Relaxed structures from a DFT study of As substituting for Si at the (103)[010] symmetric tilt grain boundary in C11b MoSi2

They can include metastable forms and reference structures, such as a clean host or a free molecule. Learned potentials proposed many of the starting structures, and made any amorphous part.

A slab (AsMo60Si119), relaxed in r2SCAN with the first 15 atoms held:
180
Lattice="8.0044 6.1925 0 -8.0044 6.1925 0 0 0 35.27" pbc="T T F"
Si -2.403 2.334 18.648
Si 0.799 2.334 18.648
Mo -4.004 4.343 18.646
Mo -0.802 4.343 18.646
Mo 2.4 4.343 18.646
Mo 5.601 4.343 18.646
Si -5.604 6.364 18.648
Si -2.403 6.364 18.648
Si 0.799 6.364 18.648
Si 4 6.364 18.648
Si 7.202 6.364 18.648
Si -4.004 8.526 18.648
Si -0.802 8.526 18.648
Si 2.4 8.526 18.648
Mo 0.799 10.535 18.646
As 5.597 6.029 6.335
Si 4.024 3.802 6.499
Si -2.399 3.861 6.498
Si 0.791 3.879 6.488
Si -0.814 9.998 6.499
Si 2.416 10.072 6.489
Mo -0.799 1.837 6.622
Si -7.149 6.091 6.605
Si -4.014 6.061 6.578
Si -0.791 6.059 6.577
Si 2.34 6.093 6.605
Mo -5.593 8.031 6.614
Mo -2.397 8.004 6.62
Mo 0.795 8.033 6.616
Mo 4.006 8.031 6.623
Si -2.399 2.274 8.52
Si 0.803 2.274 8.511
Mo -4.003 4.354 8.533
Mo -0.799 4.354 8.534
Mo 2.405 4.362 8.516
Mo 5.604 4.352 8.526
Si -2.4 6.403 8.541
Si 4.011 6.417 8.536
Si 7.198 6.417 8.537
Si -3.996 8.46 8.526
Si -0.804 8.461 8.527
Si 2.401 8.466 8.511
Mo 0.797 10.554 8.518
Si -5.594 6.418 8.555
Si 0.793 6.419 8.555
Si -5.603 4.766 10.541
Si -2.4 4.767 10.545
Si 0.802 4.766 10.541
Si 4.006 4.769 10.535
Si -0.802 10.961 10.536
Mo 0.802 0.632 10.581
Si -0.799 2.687 10.564
Si 2.402 2.691 10.564
Mo -4.001 6.824 10.585
Mo -0.8 6.824 10.585
Mo 2.401 6.824 10.581
Mo 5.604 6.823 10.576
Si -2.401 8.886 10.561
Si 0.801 8.884 10.565
Si 4.003 8.88 10.564
Si -0.799 1.047 12.569
Mo -2.401 3.103 12.587
Mo 0.802 3.105 12.586
Mo 4.003 3.105 12.587
Si -4.002 5.16 12.595
Si -0.799 5.16 12.595
Si 2.403 5.161 12.593
Si 5.604 5.16 12.592
Si -5.602 7.241 12.57
Si -2.4 7.241 12.572
Si 0.801 7.241 12.57
Si 4.003 7.24 12.569
Mo -0.8 9.298 12.587
Mo 2.401 9.297 12.586
Si 0.8 11.354 12.593
Si 0.801 1.442 14.616
Si -4.002 3.527 14.59
Si -0.8 3.527 14.59
Si 2.402 3.527 14.589
Mo -5.603 5.584 14.612
Mo -2.401 5.583 14.613
Mo 0.801 5.584 14.612
Mo 4.003 5.584 14.611
Mo 7.204 5.584 14.611
Si -4.002 7.635 14.616
Si -0.8 7.635 14.616
Si 2.402 7.635 14.616
Si 5.604 7.634 14.616
Si -2.401 9.72 14.589
Si 0.801 9.72 14.589
Mo -0.799 1.863 16.629
Mo 2.403 1.863 16.628
Si -2.401 3.919 16.627
Si 0.801 3.919 16.626
Si 4.003 3.919 16.626
Si -7.204 5.997 16.628
Si -4.002 5.997 16.628
Si -0.8 5.997 16.628
Si 2.402 5.997 16.627
Si 5.603 5.997 16.628
Mo -2.4 8.055 16.629
Mo 0.802 8.055 16.628
Mo 4.004 8.055 16.629
Si -0.8 10.111 16.626
Si 2.401 10.111 16.626
Mo -0.806 1.863 20.661
Mo 2.396 1.863 20.661
Si -2.405 3.92 20.669
Si 0.797 3.92 20.669
Si 3.999 3.92 20.669
Si -7.207 5.998 20.669
Si -4.006 5.998 20.669
Si -0.804 5.998 20.669
Si 2.398 5.997 20.669
Si 5.6 5.998 20.669
Mo -2.407 8.055 20.661
Mo 0.795 8.055 20.661
Mo 3.997 8.055 20.661
Si -0.804 10.112 20.669
Si 2.398 10.112 20.669
Si 0.797 1.443 22.682
Si -4.006 3.525 22.705
Si -0.804 3.525 22.705
Si 2.398 3.525 22.705
Mo -5.607 5.585 22.684
Mo -2.405 5.585 22.684
Mo 0.797 5.585 22.684
Mo 3.999 5.585 22.684
Mo 7.2 5.585 22.684
Si -4.006 7.635 22.682
Si -0.804 7.635 22.682
Si 2.398 7.635 22.682
Si 5.599 7.635 22.682
Si -2.405 9.718 22.705
Si 0.797 9.718 22.705
Si -0.804 1.055 24.732
Mo -2.405 3.11 24.691
Mo 0.797 3.111 24.691
Mo 3.999 3.11 24.691
Si -4.006 5.169 24.706
Si -0.804 5.169 24.706
Si 2.398 5.169 24.706
Si 5.6 5.169 24.706
Si -5.607 7.248 24.732
Si -2.405 7.248 24.732
Si 0.797 7.248 24.732
Si 3.999 7.248 24.732
Mo -0.804 9.303 24.691
Mo 2.398 9.303 24.691
Si 0.797 11.361 24.706
Mo 0.796 0.643 26.742
Si -0.803 2.7 26.733
Si 2.398 2.7 26.733
Mo -4.007 6.835 26.742
Mo -0.805 6.835 26.742
Mo 2.397 6.835 26.742
Mo 5.599 6.835 26.742
Si -2.404 8.893 26.732
Si 0.797 8.893 26.733
Si 3.999 8.893 26.733
Si -5.605 4.75 26.759
Si -2.403 4.75 26.759
Si 0.798 4.75 26.759
Si 4 4.75 26.759
Si -0.803 10.943 26.759
Si -2.405 2.356 28.694
Si 0.797 2.355 28.695
Mo -4.002 4.315 28.66
Mo -0.8 4.315 28.66
Mo 2.401 4.315 28.66
Si -4.005 8.548 28.694
Si -0.804 8.547 28.694
Si 2.398 8.548 28.695
Mo -2.401 10.508 28.66
Mo 0.801 10.507 28.66
Si -5.606 6.347 28.776
Si -2.404 6.347 28.776
Si 0.798 6.347 28.776
Si 3.999 6.347 28.776
Si 7.202 6.347 28.776
